Relaxed structures: Fm-3m Au(100) on Cmcm BaZnOS(010)

6 cells of Au(100) on 2 of BaZnOS(010), with [001] along [100]; the film is strained by −1.2% and −4.4% in the plane and +4.3% along its normal. The learned potential PET-MAD placed the film on the substrate, for up to three pairs of terminations. DFT then relaxed up to 6 Å on each side of the interface, with the rest of the substrate held and the rest of the film rigid, and the same atoms of each slab alone.

The interface (Au36Ba12O12S12Zn12), relaxed in r2SCAN+rVV10:
84
Lattice="3.932 0 0 0 12.1887 0 0 0 44.8" pbc="T T F"
S 1.965 1.525 7.033
S 1.965 7.619 7.033
Zn 3.93 1.521 8.2
Ba 1.967 4.568 8.2
Zn 3.93 7.616 8.2
Ba 1.967 10.662 8.2
O 3.928 3.073 9.495
O 3.929 6.058 9.484
O 3.928 9.168 9.495
O 3.929 12.152 9.484
Ba 1.97 1.526 10.839
Zn 0 4.57 10.783
Ba 1.97 7.62 10.839
Zn 0 10.664 10.783
S 1.966 4.571 11.978
S 1.966 10.665 11.978
S 0 1.524 13.43
S 0 7.618 13.43
Ba 0 4.571 14.542
Ba 0 10.665 14.542
Zn 1.966 1.524 14.65
Zn 1.966 7.618 14.65
O 1.966 0 15.914
O 1.966 3.047 15.914
O 1.966 6.094 15.914
O 1.966 9.142 15.914
Zn 1.966 4.571 17.177
Zn 1.966 10.665 17.177
Ba 0 1.524 17.285
Ba 0 7.618 17.285
S 0 4.571 18.397
S 0 10.665 18.397
S 1.968 1.523 19.826
S 1.969 7.617 19.846
Zn 0.003 1.521 21.044
Ba 1.969 4.564 20.952
Ba 1.968 10.67 20.951
Zn 0.003 7.616 21.064
O 0.003 0.022 22.311
O 0.004 3.016 22.317
O 0.004 6.119 22.345
O 0.004 9.108 22.351
Zn 0.003 4.554 23.548
Zn 0.003 10.677 23.548
Ba 1.972 1.522 23.735
Ba 1.969 7.617 23.734
S 1.97 4.57 24.69
S 1.97 10.664 24.69
Au 0.071 1.521 26.888
Au 2.041 3.537 27.001
Au 2.041 11.694 27.002
Au 0.074 5.665 27.142
Au 2.042 7.616 27.122
Au 0.074 9.566 27.142
Au 2.039 1.521 29.069
Au 0.073 3.529 29.127
Au 0.073 11.701 29.127
Au 2.042 5.542 29.241
Au 2.042 9.688 29.241
Au 0.077 7.615 29.277
Au 0.076 1.521 31.278
Au 2.042 3.507 31.291
Au 0.077 5.553 31.343
Au 2.043 7.615 31.334
Au 0.077 9.677 31.343
Au 2.042 11.723 31.291
Au 2.042 1.519 33.449
Au 0.076 3.551 33.449
Au 2.042 5.582 33.449
Au 0.076 7.614 33.449
Au 2.042 9.645 33.449
Au 0.076 11.677 33.449
Au 0.071 1.51 35.608
Au 2.037 3.541 35.608
Au 0.071 5.572 35.608
Au 2.037 7.604 35.608
Au 0.071 9.635 35.608
Au 2.037 11.667 35.608
Au 2.038 1.51 37.761
Au 0.072 3.542 37.761
Au 2.038 5.573 37.761
Au 0.072 7.605 37.761
Au 2.038 9.636 37.761
Au 0.072 11.668 37.761

The strained slab of Fm-3m Au(100) alone (Au36), relaxed in r2SCAN+rVV10:
36
Lattice="3.932 0 0 0 12.1887 0 0 0 24" pbc="T T F"
Au 0.082 1.521 6.707
Au 2.047 3.552 6.708
Au 0.082 5.584 6.708
Au 2.047 7.615 6.708
Au 0.082 9.646 6.707
Au 2.047 11.678 6.707
Au 2.047 1.521 8.822
Au 0.082 3.552 8.823
Au 2.047 5.584 8.823
Au 0.082 7.615 8.822
Au 2.048 9.647 8.822
Au 0.082 11.678 8.822
Au 0.083 1.522 10.94
Au 2.048 3.553 10.94
Au 0.083 5.585 10.94
Au 2.048 7.616 10.94
Au 0.083 9.648 10.94
Au 2.048 11.679 10.94
Au 2.049 1.521 13.069
Au 0.083 3.553 13.069
Au 2.049 5.584 13.069
Au 0.083 7.616 13.069
Au 2.049 9.647 13.069
Au 0.083 11.679 13.069
Au 0.078 1.512 15.227
Au 2.044 3.543 15.227
Au 0.078 5.575 15.227
Au 2.044 7.606 15.227
Au 0.078 9.637 15.227
Au 2.044 11.669 15.227
Au 2.045 1.512 17.381
Au 0.079 3.544 17.381
Au 2.045 5.575 17.381
Au 0.079 7.607 17.381
Au 2.045 9.638 17.381
Au 0.079 11.67 17.381
